Relaxed structures from a DFT study of the 180° domain wall on (10-10) in wurtzite Al0.667Mg0.167Si0.167N

They can include metastable forms and reference structures, such as a clean host or a free molecule. Learned potentials proposed many of the starting structures, and made any amorphous part.

The alloy with the wall at one place (Al72Mg18N108Si18), relaxed in r2SCAN+rVV10:
216
Lattice="9.973 0 -0.0017 0 9.3411 0.011 -0.0047 1.587 24.2816" pbc="T T T"
N 2.665 5.188 0.824
N 7.685 2.207 0.871
N 7.624 5.345 0.893
Al 4.659 5.388 0.908
Mg 9.741 5.4 0.941
Al 4.692 8.503 0.896
Al 4.629 2.268 0.97
Al 9.702 2.252 0.959
Al 9.646 8.517 0.973
N 2.883 8.64 1.005
N 7.662 8.64 1.039
N 2.703 2.342 1.073
N 5.268 6.926 1.675
N 0.255 0.735 1.831
Si 7.094 0.749 1.804
N 5.359 0.775 1.848
Si 2.133 3.824 1.8
N 5.235 3.814 1.8
Al 7.088 3.846 1.755
Al 7.124 6.913 1.805
Mg 2.164 6.997 1.818
Al 2.159 0.678 1.854
N 0.379 3.709 1.888
N 0.16 7.06 1.873
N 2.756 3.995 3.43
N 7.684 0.873 3.547
Al 4.646 0.655 3.643
Al 9.66 0.758 3.61
N 7.683 3.74 3.587
Al 9.64 3.789 3.627
Al 4.635 3.894 3.576
N 7.74 6.913 3.615
Mg 4.627 6.973 3.604
Al 9.655 6.958 3.603
N 2.752 0.575 3.66
N 2.589 7.043 3.819
N 5.355 8.594 4.447
Mg 2.169 2.316 4.489
Si 7.103 2.336 4.481
N 0.193 5.343 4.496
Al 2.107 5.433 4.503
Al 7.125 5.381 4.499
Al 7.126 8.449 4.522
Si 2.115 8.512 4.531
N 0.29 8.572 4.512
N 0.147 2.263 4.552
N 5.283 2.316 4.569
N 5.291 5.279 4.55
N 7.694 2.467 6.175
N 2.558 8.559 6.229
Si 4.657 2.253 6.335
Al 9.621 2.295 6.303
N 2.757 5.349 6.28
Al 4.641 5.388 6.26
Al 9.655 5.364 6.293
N 7.801 8.365 6.256
Mg 4.656 8.521 6.291
Al 9.661 8.467 6.312
N 2.907 2.334 6.38
N 7.712 5.273 6.354
N 5.205 0.919 7.125
Si 7.109 3.841 7.135
N 0.289 6.903 7.064
Al 2.145 6.942 7.136
Mg 7.163 0.688 7.192
Al 2.177 0.753 7.218
N 0.276 3.804 7.202
Al 2.185 3.847 7.205
N 5.325 3.755 7.168
N 5.265 6.803 7.22
Al 7.115 6.911 7.204
N 0.163 0.756 7.308
N 7.668 3.877 8.903
N 2.738 6.937 8.935
N 2.617 0.723 8.997
Mg 4.64 0.714 9.007
Si 9.641 0.726 9.04
N 2.799 3.833 8.979
Al 4.672 3.801 9.016
Al 9.682 3.831 8.978
N 7.651 6.82 9.044
Mg 9.693 6.93 8.972
Al 4.667 6.957 8.958
N 7.879 0.732 9.125
Si 7.103 5.403 9.84
N 5.35 8.405 9.805
N 0.202 2.219 9.857
Al 7.162 2.244 9.937
Al 2.176 2.272 9.866
N 0.319 5.27 9.903
N 5.338 5.343 9.89
Al 2.171 5.39 9.859
Al 2.139 8.5 9.877
Al 7.144 8.471 9.889
N 0.208 8.667 9.898
N 5.312 2.382 10.052
N 7.72 5.338 11.525
N 2.936 2.378 11.601
Al 9.691 5.336 11.635
N 2.792 5.375 11.645
N 2.671 8.365 11.61
Al 9.656 2.233 11.739
Si 4.667 2.329 11.668
Al 4.65 5.373 11.692
Mg 4.652 8.448 11.657
Al 9.668 8.551 11.722
N 7.725 2.211 11.786
N 7.68 8.571 11.766
N 0.32 3.795 12.439
N 5.31 0.918 12.502
Al 2.203 3.842 12.518
N 5.223 3.76 12.538
N 0.195 6.917 12.53
Al 2.153 6.908 12.504
Mg 2.236 10.042 12.511
Al 7.138 3.843 12.566
Al 7.149 6.916 12.557
N 0.163 10.066 12.614
Si 7.106 10.055 12.575
N 5.298 6.782 12.65
N 7.171 9.927 14.301
Mg 0.326 3.818 14.446
Al 5.242 3.837 14.444
N 2.525 3.919 14.388
N 7.158 4.064 14.432
Al 0.301 6.931 14.415
Al 5.257 10.073 14.427
N 2.292 6.816 14.452
Al 5.324 6.944 14.463
N 7.247 6.904 14.499
Al 0.423 10.075 14.455
N 2.34 10.062 14.496
Si 7.84 5.439 15.232
N 9.515 5.475 15.218
Al 2.835 2.272 15.339
N 4.771 2.286 15.344
Mg 7.84 2.275 15.298
Si 2.856 5.359 15.292
Al 2.82 8.501 15.317
N 4.737 8.488 15.299
Al 7.883 8.501 15.28
N 9.739 8.494 15.261
N 9.826 2.176 15.381
N 4.712 5.402 15.445
N 2.337 5.282 16.892
N 7.181 5.463 17.033
N 2.188 8.56 17.041
Al 0.362 2.248 17.124
Al 5.33 2.243 17.131
N 2.304 2.287 17.15
Mg 0.313 5.376 17.079
Si 5.34 5.427 17.127
N 7.24 8.445 17.149
Al 0.329 8.527 17.087
Al 5.322 8.506 17.092
N 7.161 2.261 17.235
N 4.911 6.871 17.927
N 9.526 7.035 17.929
N 9.653 3.733 18.038
Al 7.844 3.789 17.977
Al 2.79 3.866 17.975
N 4.848 3.945 18.028
Mg 2.811 6.922 17.976
Si 7.851 6.988 17.978
Al 2.793 10.021 18.016
N 4.726 10.032 17.999
N 9.72 10.048 18.023
Al 7.856 10.08 18.047
N 2.179 3.978 19.695
Al 0.332 3.81 19.764
Si 5.357 3.893 19.788
N 7.172 3.964 19.812
N 7.277 6.844 19.753
Al 5.263 6.939 19.775
Mg 0.35 6.983 19.807
N 2.23 9.97 19.782
Al 0.358 10.056 19.816
Al 5.327 10.081 19.785
N 7.217 10.064 19.827
N 2.357 6.935 19.885
N 4.759 5.309 20.535
N 4.924 2.425 20.588
Mg 2.796 2.333 20.676
Al 7.834 2.287 20.678
N 9.693 2.292 20.688
N 9.571 5.27 20.706
Al 2.834 5.397 20.654
Si 7.869 5.372 20.682
Al 2.823 8.473 20.698
N 4.775 8.515 20.667
Al 7.859 8.542 20.726
N 9.673 8.627 20.76
N 7.342 5.324 22.416
Al 0.313 2.281 22.487
Al 5.333 2.365 22.486
N 7.277 2.439 22.52
N 2.103 2.454 22.535
Al 0.329 5.428 22.452
Mg 5.279 5.399 22.498
N 2.255 5.458 22.532
N 2.208 8.359 22.52
Al 0.317 8.526 22.499
N 7.201 8.49 22.491
Al 5.318 8.551 22.485
N 9.703 6.947 23.224
Si 7.875 3.868 23.312
Si 2.811 6.954 23.324
Al 7.87 6.971 23.344
N 4.566 7.065 23.323
Mg 2.798 10.13 23.332
N 4.962 10.136 23.311
Al 2.808 3.849 23.396
N 4.681 3.776 23.435
N 9.623 3.882 23.36
Al 7.717 10.098 23.381
N 9.642 10.094 23.382

The alloy with the wall at one place (Al72Mg18N108Si18), relaxed in r2SCAN+rVV10:
216
Lattice="9.973 0 0 0 9.3411 0 -0.0359 1.6346 24.2781" pbc="T T T"
N 7.761 5.237 0.805
Al 9.714 2.221 0.935
Al 9.69 5.351 0.947
Mg 9.731 8.473 0.929
N 7.588 8.703 0.907
N 2.761 2.179 0.997
N 7.692 2.152 0.987
Al 4.66 2.259 0.961
N 2.734 5.348 1.028
Al 4.611 5.409 0.957
Al 4.705 8.44 0.959
N 2.763 8.562 0.956
N 0.505 0.769 1.738
Si 2.196 0.701 1.757
Si 7.112 0.713 1.795
N 0.234 3.787 1.788
Al 2.142 3.816 1.847
N 5.262 3.809 1.782
Al 7.122 3.783 1.777
Mg 7.182 6.923 1.804
N 5.304 0.698 1.924
N 0.275 6.819 1.888
Al 2.152 6.882 1.857
N 5.159 6.933 1.859
N 2.92 0.598 3.42
N 7.559 0.755 3.529
Si 4.656 0.679 3.592
Mg 9.688 0.674 3.591
Al 9.654 3.768 3.635
N 2.804 3.868 3.563
Al 4.625 3.852 3.566
Al 4.609 6.881 3.602
N 7.636 3.709 3.652
N 2.751 6.915 3.656
Al 9.676 6.887 3.668
N 7.778 6.925 3.754
N 5.279 2.162 4.412
Si 7.136 2.217 4.462
N 0.148 2.304 4.488
Mg 2.113 2.256 4.529
N 0.242 5.327 4.524
Al 2.154 5.318 4.524
N 5.252 5.364 4.499
Al 7.124 5.371 4.536
Al 2.191 8.468 4.484
Al 7.148 8.476 4.48
N 5.204 8.558 4.502
N 0.348 8.38 4.582
N 7.515 2.142 6.234
N 2.947 8.627 6.21
Al 4.628 2.276 6.299
N 2.778 5.283 6.282
N 7.702 5.297 6.3
Al 9.614 5.311 6.308
Al 4.625 5.39 6.295
Si 4.659 8.49 6.255
Al 9.66 8.526 6.296
N 7.72 8.644 6.274
N 2.824 2.239 6.436
Mg 9.672 2.238 6.37
N 5.319 0.612 6.966
N 5.255 7.059 7.05
Si 7.068 0.66 7.114
N 5.232 3.819 7.144
Mg 2.129 6.97 7.124
Al 2.205 0.71 7.209
Al 2.154 3.792 7.214
Al 7.109 3.802 7.174
N 9.721 6.933 7.235
Al 7.595 6.95 7.181
N 0.359 0.553 7.253
N 0.272 3.923 7.266
N 7.3 0.623 8.907
Mg 5.123 0.701 9.001
Al 5.265 3.874 9.043
Al 0.243 6.942 9.05
Al 5.318 7.001 8.968
Al 0.351 0.724 9.064
N 2.329 0.786 9.141
N 2.229 3.657 9.128
Al 0.315 3.827 9.087
N 7.196 3.823 9.053
N 2.047 7.127 9.071
N 7.273 7.069 9.066
N 9.642 2.25 9.796
N 4.872 5.466 9.843
Si 7.822 8.524 9.85
Si 2.856 2.278 9.931
Al 7.826 2.271 9.864
N 4.608 2.369 9.911
Al 7.772 5.402 9.926
Mg 2.795 5.463 9.905
N 9.635 5.393 9.951
N 4.657 8.402 9.959
Al 2.801 8.488 9.954
N 9.565 8.532 9.97
N 2.364 2.124 11.608
N 7.213 8.47 11.614
Mg 0.305 2.303 11.706
N 7.189 2.253 11.66
Al 5.265 2.35 11.677
Al 0.302 5.416 11.731
Al 5.264 5.45 11.679
Al 0.294 8.541 11.748
Al 5.232 8.495 11.681
N 2.103 5.563 11.771
N 7.226 5.562 11.785
N 2.215 8.612 11.822
N 4.825 3.894 12.468
Mg 2.806 3.905 12.605
Al 7.776 3.861 12.626
N 4.694 7.012 12.635
Si 7.801 7.004 12.575
N 9.545 7.014 12.626
Si 2.811 10.11 12.568
N 4.632 10.061 12.605
Al 7.809 10.091 12.567
N 9.65 3.952 12.669
Al 2.779 6.953 12.658
N 9.619 9.976 12.66
N 2.191 10.224 14.205
N 7.232 7.106 14.33
N 7.291 3.84 14.411
Al 0.282 3.901 14.421
Mg 5.248 3.887 14.396
N 2.118 6.864 14.438
Al 0.256 6.955 14.417
Al 5.229 6.99 14.415
N 7.208 10.02 14.392
Al 0.297 10.113 14.357
Al 5.268 10.098 14.413
N 2.178 3.953 14.6
N 4.479 5.551 15.223
Al 2.801 2.337 15.3
Al 7.81 2.316 15.284
N 9.688 2.271 15.281
Si 2.771 5.447 15.296
Al 7.809 5.357 15.325
N 9.67 5.467 15.326
N 9.542 8.537 15.341
Mg 2.79 8.568 15.298
Si 7.768 8.591 15.255
N 4.663 2.191 15.35
N 4.854 8.56 15.376
N 7.206 5.328 17.022
N 2.257 5.44 17.032
N 7.134 8.72 16.982
N 7.214 2.203 17.13
Al 0.3 2.319 17.054
N 2.178 2.259 17.084
Al 5.27 2.271 17.08
Al 0.311 5.405 17.098
Mg 5.206 5.428 17.098
Al 0.285 8.513 17.138
Si 5.251 8.565 17.068
N 2.105 8.592 17.173
N 9.65 3.842 17.847
Al 7.795 3.877 17.944
N 4.65 7.226 17.9
N 4.682 3.703 18.019
Al 2.819 3.821 17.981
Mg 7.758 6.94 18.003
Al 2.775 7.047 17.968
N 4.738 9.999 17.972
Al 2.782 10.086 17.985
Si 7.783 10.128 17.952
N 9.535 10.079 17.982
N 9.836 6.964 18.098
N 2.265 3.827 19.739
Mg 0.275 3.874 19.749
N 7.237 10.147 19.708
Al 5.235 3.835 19.776
N 7.261 3.778 19.834
Si 0.339 6.972 19.784
N 2.143 6.986 19.812
Mg 5.259 6.981 19.813
Al 0.303 10.079 19.771
N 2.194 10.104 19.769
Al 5.261 10.071 19.81
N 7.236 7 19.893
Si 7.819 2.316 20.638
N 4.636 5.309 20.62
N 9.729 8.465 20.591
N 9.54 2.192 20.695
Al 2.805 2.326 20.652
N 4.707 2.257 20.676
Al 2.81 5.342 20.669
Al 7.807 5.482 20.687
N 9.707 5.605 20.669
Al 7.818 8.481 20.676
Al 2.791 8.568 20.721
N 4.712 8.651 20.892
N 7.195 2.299 22.309
Al 5.279 2.29 22.443
N 2.164 5.295 22.436
Al 0.315 8.564 22.44
N 2.137 8.651 22.43
Al 0.293 2.28 22.469
N 2.19 2.295 22.458
Al 0.321 5.415 22.453
Mg 5.268 5.441 22.49
N 7.34 5.485 22.536
Si 5.299 8.53 22.545
N 7.16 8.479 22.547
N 9.612 10.071 23.204
Al 2.817 3.829 23.325
Al 7.779 3.857 23.326
N 9.662 3.851 23.319
Mg 2.748 6.984 23.316
N 9.626 7.016 23.294
N 4.787 10.033 23.343
Al 2.786 10.099 23.321
Al 7.783 10.133 23.348
N 4.727 3.717 23.433
Si 7.833 6.934 23.352
N 4.82 7.174 23.406

The alloy with the wall at one place (Al72Mg18N108Si18), relaxed in r2SCAN+rVV10:
216
Lattice="9.973 0 0 0 9.3411 0 -0.0359 1.6346 24.2781" pbc="T T T"
N 7.761 5.24 0.804
Al 9.716 2.226 0.934
Al 9.691 5.357 0.943
Mg 9.731 8.475 0.929
N 7.587 8.708 0.909
N 2.763 2.183 0.999
N 7.692 2.156 0.991
Al 4.661 2.262 0.966
N 2.735 5.354 1.028
Al 4.611 5.413 0.962
Al 4.704 8.443 0.964
N 2.764 8.564 0.957
N 0.505 0.772 1.73
Si 2.195 0.703 1.756
Si 7.11 0.717 1.797
N 0.233 3.795 1.782
Al 2.141 3.822 1.845
N 5.262 3.813 1.788
Al 7.123 3.788 1.779
Mg 7.177 6.926 1.801
N 5.302 0.701 1.931
N 0.274 6.822 1.886
Al 2.151 6.885 1.859
N 5.155 6.938 1.869
N 2.913 0.595 3.418
N 7.552 0.76 3.535
Si 4.646 0.68 3.596
Mg 9.682 0.679 3.581
Al 9.651 3.78 3.625
N 2.802 3.88 3.56
Al 4.621 3.856 3.569
Al 4.6 6.883 3.61
N 7.629 3.713 3.66
N 2.743 6.917 3.661
N 7.767 6.927 3.748
Al 9.666 6.892 3.663
N 5.267 2.161 4.424
Si 7.122 2.219 4.466
N 0.158 2.313 4.452
Mg 2.118 2.26 4.516
N 0.223 5.331 4.526
Al 2.139 5.323 4.531
N 5.256 5.366 4.508
Al 7.135 5.374 4.545
Al 2.17 8.467 4.492
Al 7.149 8.479 4.48
N 5.197 8.564 4.518
N 0.323 8.389 4.568
N 7.502 2.146 6.232
N 2.921 8.636 6.215
Al 4.616 2.266 6.314
Mg 9.669 2.266 6.315
N 2.771 5.273 6.282
N 7.685 5.349 6.335
Al 4.602 5.361 6.282
Al 9.629 5.36 6.329
Si 4.627 8.512 6.259
Al 9.652 8.477 6.297
N 7.688 8.6 6.296
N 2.798 2.231 6.423
N 5.327 0.6 7.028
Si 7.08 0.663 7.126
N 5.228 7.057 7.079
N 0.275 0.578 7.232
Al 2.128 0.717 7.217
Al 2.135 3.791 7.229
N 5.226 3.817 7.188
Al 7.095 3.817 7.216
N 0.037 6.936 7.215
Mg 2.112 6.955 7.188
Al 7.173 6.957 7.164
N 0.269 3.924 7.283
N 7.631 0.629 8.895
Mg 4.587 0.703 8.975
Al 9.703 0.694 8.963
Al 4.609 3.813 9.008
N 7.713 3.812 8.989
Al 9.637 3.873 9.007
Al 9.599 6.949 9.005
Al 4.607 6.973 8.982
N 2.808 7.119 9.038
N 7.637 7.059 9.021
N 2.57 0.76 9.058
N 2.726 3.653 9.056
Si 2.085 2.237 9.839
N 0.326 2.276 9.775
N 5.242 5.416 9.808
Si 7.061 8.48 9.846
N 5.243 2.325 9.876
Al 7.065 2.302 9.888
Mg 2.11 5.437 9.914
Al 7.125 5.4 9.883
N 0.185 8.496 9.92
Al 2.094 8.515 9.914
N 0.022 5.425 9.952
N 5.353 8.434 9.959
N 2.659 2.104 11.554
Al 4.621 2.289 11.622
N 7.631 2.269 11.645
Al 4.621 5.42 11.642
N 7.66 8.468 11.604
Mg 9.645 2.355 11.705
Al 4.607 8.541 11.703
Al 9.618 8.495 11.678
Al 9.594 5.429 11.759
N 7.627 5.546 11.765
N 2.839 5.584 11.753
N 2.703 8.607 11.792
N 5.187 3.847 12.406
Al 7.076 3.83 12.547
Si 7.076 7.002 12.533
Si 2.061 10.087 12.516
Al 7.087 10.109 12.501
Mg 2.224 3.904 12.581
N 0.166 7.011 12.597
Al 2.099 6.953 12.602
N 5.332 7.018 12.558
N 0.297 9.966 12.556
N 5.203 10.075 12.568
N 0.16 3.982 12.673
N 2.23 10.234 14.251
N 7.277 3.849 14.387
Mg 5.168 3.881 14.416
N 7.279 7.105 14.366
N 7.287 10.022 14.406
Al 0.321 10.114 14.41
Al 5.291 10.107 14.437
Al 0.32 3.913 14.463
N 2.14 6.857 14.488
Al 0.267 6.951 14.452
Al 5.261 7.004 14.46
N 2.243 3.951 14.658
N 4.509 5.57 15.219
Al 2.833 2.328 15.32
Al 7.829 2.333 15.254
N 9.7 2.283 15.285
Al 7.82 5.353 15.304
Si 2.804 5.458 15.309
N 9.677 5.463 15.348
N 9.571 8.548 15.341
Mg 2.815 8.568 15.288
Si 7.806 8.594 15.252
N 4.689 2.187 15.372
N 4.871 8.568 15.377
N 7.227 5.325 17.014
N 2.284 5.447 17.049
N 7.156 8.724 16.981
N 7.239 2.209 17.125
Al 0.318 2.323 17.064
N 2.194 2.258 17.099
Al 5.302 2.276 17.095
Al 0.334 5.409 17.11
Mg 5.232 5.429 17.103
Al 0.314 8.518 17.146
Si 5.276 8.57 17.076
N 2.132 8.596 17.175
N 9.672 3.845 17.856
Al 7.816 3.88 17.94
N 4.674 7.229 17.9
Si 7.802 10.133 17.947
N 4.7 3.707 18.023
Al 2.836 3.824 17.987
Mg 7.775 6.939 17.998
Al 2.797 7.052 17.973
N 4.761 10.002 17.978
Al 2.802 10.088 17.993
N 9.555 10.081 17.984
N 9.854 6.971 18.101
N 2.281 3.831 19.746
N 7.253 10.152 19.708
Al 5.25 3.84 19.781
N 7.275 3.781 19.834
Mg 0.291 3.877 19.757
Si 0.354 6.978 19.788
N 2.158 6.992 19.818
Mg 5.274 6.985 19.816
Al 0.318 10.083 19.775
N 2.208 10.106 19.775
Al 5.277 10.074 19.816
N 7.251 7.004 19.891
Si 7.832 2.32 20.638
N 4.649 5.314 20.624
N 9.741 8.47 20.593
N 9.553 2.196 20.698
Al 2.817 2.329 20.656
N 4.719 2.261 20.68
Al 2.822 5.346 20.672
Al 7.819 5.485 20.686
N 9.719 5.61 20.671
Al 7.83 8.485 20.674
Al 2.803 8.572 20.726
N 4.723 8.654 20.895
N 7.204 2.303 22.31
Al 5.287 2.294 22.448
N 2.172 5.299 22.439
Al 0.322 8.569 22.442
N 2.144 8.654 22.434
Al 0.3 2.284 22.473
N 2.198 2.298 22.461
Al 0.328 5.42 22.455
Mg 5.276 5.444 22.495
N 7.347 5.489 22.535
Si 5.307 8.533 22.549
N 7.167 8.482 22.547
N 9.616 10.074 23.205
Al 2.823 3.833 23.328
Al 7.784 3.862 23.327
N 9.667 3.856 23.32
Mg 2.756 6.988 23.317
N 9.63 7.02 23.293
N 4.794 10.036 23.347
Al 2.792 10.102 23.324
Al 7.788 10.137 23.349
N 4.734 3.72 23.438
Si 7.837 6.937 23.351
N 4.828 7.178 23.412

The alloy with the wall at one place (Al72Mg18N108Si18), relaxed in r2SCAN+rVV10:
216
Lattice="9.973 0 0 0 9.3411 0 -0.0359 1.6346 24.2781" pbc="T T T"
N 7.762 5.24 0.806
Al 9.717 2.226 0.937
Al 9.692 5.356 0.946
Mg 9.731 8.476 0.933
N 7.588 8.707 0.911
N 2.765 2.183 0.999
N 7.694 2.156 0.992
Al 4.663 2.263 0.965
N 2.737 5.353 1.026
Al 4.612 5.413 0.96
Al 4.706 8.443 0.962
N 2.766 8.565 0.956
N 0.507 0.772 1.732
Si 2.197 0.703 1.756
Si 7.112 0.718 1.799
N 0.235 3.795 1.784
Al 2.143 3.822 1.845
N 5.264 3.813 1.787
Al 7.124 3.788 1.781
Mg 7.178 6.926 1.803
N 5.304 0.701 1.93
N 0.276 6.821 1.887
Al 2.153 6.885 1.858
N 5.156 6.938 1.867
N 2.916 0.596 3.417
N 7.553 0.761 3.536
Si 4.648 0.68 3.595
Mg 9.684 0.68 3.582
Al 9.652 3.781 3.627
N 2.804 3.881 3.56
Al 4.622 3.857 3.568
Al 4.603 6.884 3.609
N 7.631 3.714 3.662
N 2.745 6.918 3.659
N 7.769 6.928 3.75
Al 9.668 6.892 3.664
N 5.269 2.162 4.423
Si 7.124 2.22 4.468
N 0.16 2.313 4.454
Mg 2.119 2.26 4.514
N 0.225 5.332 4.529
Al 2.141 5.324 4.53
N 5.258 5.366 4.507
Al 7.137 5.375 4.547
Al 2.173 8.467 4.491
Al 7.152 8.48 4.481
N 5.2 8.564 4.517
N 0.326 8.39 4.568
N 7.504 2.147 6.234
N 2.924 8.637 6.213
Al 4.617 2.267 6.312
Mg 9.67 2.267 6.316
N 2.772 5.274 6.28
Al 4.604 5.362 6.279
N 7.688 5.35 6.338
Al 9.631 5.363 6.332
Si 4.63 8.513 6.259
Al 9.654 8.479 6.296
N 7.69 8.602 6.298
N 2.8 2.23 6.42
N 5.329 0.601 7.026
Si 7.083 0.665 7.128
N 5.23 7.057 7.077
N 0.278 0.578 7.233
Al 2.131 0.717 7.217
Al 2.135 3.79 7.225
N 5.229 3.818 7.184
Al 7.098 3.818 7.22
N 0.04 6.94 7.217
Mg 2.114 6.956 7.186
Al 7.176 6.958 7.167
N 0.269 3.925 7.284
N 7.636 0.632 8.896
Mg 4.592 0.707 8.971
Al 9.701 0.695 8.962
N 2.726 3.651 9.047
Al 4.607 3.815 9
N 7.715 3.814 8.995
Al 9.636 3.875 9.008
Al 4.609 6.972 8.979
Al 9.599 6.959 9.006
N 2.811 7.122 9.035
N 7.641 7.059 9.023
N 2.574 0.761 9.056
Si 2.086 2.237 9.837
N 0.325 2.274 9.773
N 5.239 5.413 9.81
N 5.245 2.331 9.872
Al 7.069 2.303 9.898
N 0.027 5.434 9.943
Mg 2.115 5.436 9.902
Al 7.123 5.403 9.889
N 5.361 8.435 9.944
N 0.186 8.506 9.937
Al 2.097 8.517 9.916
Si 7.072 8.482 9.854
N 2.648 2.112 11.549
Al 4.622 2.3 11.611
Al 4.622 5.403 11.644
N 7.661 8.47 11.609
N 7.628 2.258 11.66
Mg 9.655 2.325 11.696
Al 9.589 5.44 11.736
N 2.83 5.558 11.742
Al 4.609 8.536 11.673
Al 9.65 8.505 11.705
N 7.612 5.555 11.773
N 2.698 8.599 11.782
N 5.21 3.835 12.443
Si 2.105 10.087 12.545
Al 7.054 10.108 12.524
Al 7.076 3.83 12.575
Mg 2.126 3.91 12.591
N 0.113 3.98 12.647
Al 2.111 6.935 12.62
N 0.202 7 12.628
N 5.304 7.036 12.581
Si 7.044 7.004 12.555
N 5.198 10.068 12.554
N 0.352 9.967 12.657
N 2.732 10.245 14.177
N 7.635 7.13 14.286
Al 4.603 10.156 14.325
N 7.702 3.841 14.37
Mg 4.591 3.875 14.385
Al 9.606 3.879 14.379
N 2.705 6.837 14.428
Al 4.587 6.918 14.385
Al 9.605 7.016 14.403
N 7.662 10.006 14.351
Al 9.607 10.048 14.404
N 2.578 3.955 14.589
N 0.148 2.268 15.238
Al 2.079 2.342 15.229
Al 7.118 2.305 15.24
Al 7.068 5.379 15.243
N 5.286 5.518 15.157
Mg 2.119 8.581 15.223
Si 7.068 8.597 15.19
N 5.266 2.187 15.296
Si 2.092 5.42 15.279
N 0.264 5.48 15.27
N 5.251 8.562 15.271
N 0.018 8.526 15.351
N 7.36 5.337 17.03
N 7.115 8.741 17.01
Al 0.29 2.296 17.1
N 2.196 2.254 17.105
Al 5.291 2.275 17.116
N 2.254 5.439 17.061
Mg 5.258 5.426 17.126
Si 5.269 8.574 17.102
N 7.26 2.217 17.178
Al 0.259 5.414 17.156
Al 0.331 8.512 17.164
N 2.17 8.588 17.218
N 9.684 3.824 17.874
Al 7.847 3.871 17.946
N 4.664 7.218 17.872
N 4.698 3.712 18.02
Al 2.834 3.823 17.959
Al 2.794 7.035 17.961
Mg 7.795 6.97 17.995
N 4.739 10.006 17.966
Al 2.798 10.092 17.993
Si 7.809 10.134 17.957
N 9.552 10.066 18.002
N 9.851 6.98 18.127
N 2.293 3.831 19.735
N 7.251 10.148 19.716
Al 5.254 3.84 19.78
N 7.276 3.782 19.84
Mg 0.306 3.873 19.771
Si 0.36 6.976 19.803
N 2.163 6.986 19.822
Mg 5.273 6.987 19.808
Al 0.322 10.08 19.789
N 2.209 10.111 19.781
Al 5.278 10.076 19.82
N 7.248 7.009 19.886
Si 7.832 2.321 20.643
N 4.654 5.318 20.617
N 9.744 8.467 20.606
N 9.553 2.195 20.705
Al 2.819 2.333 20.654
N 4.722 2.262 20.678
Al 2.827 5.344 20.669
Al 7.818 5.487 20.682
N 9.719 5.607 20.677
Al 7.831 8.484 20.68
Al 2.802 8.571 20.724
N 4.723 8.653 20.89
N 7.205 2.303 22.314
Al 5.29 2.294 22.448
N 2.175 5.297 22.436
N 2.147 8.654 22.434
Al 0.302 2.283 22.478
N 2.199 2.299 22.461
Al 0.33 5.418 22.459
Mg 5.278 5.445 22.491
N 7.348 5.49 22.535
Si 5.308 8.533 22.547
Al 0.325 8.568 22.451
N 7.167 8.482 22.55
N 9.618 10.074 23.211
Al 2.825 3.833 23.328
Al 7.785 3.863 23.328
N 9.668 3.855 23.323
Mg 2.757 6.986 23.315
N 9.632 7.019 23.297
N 4.795 10.036 23.344
Al 2.793 10.102 23.322
N 4.736 3.721 23.436
Si 7.838 6.937 23.353
N 4.829 7.178 23.409
Al 7.789 10.137 23.352
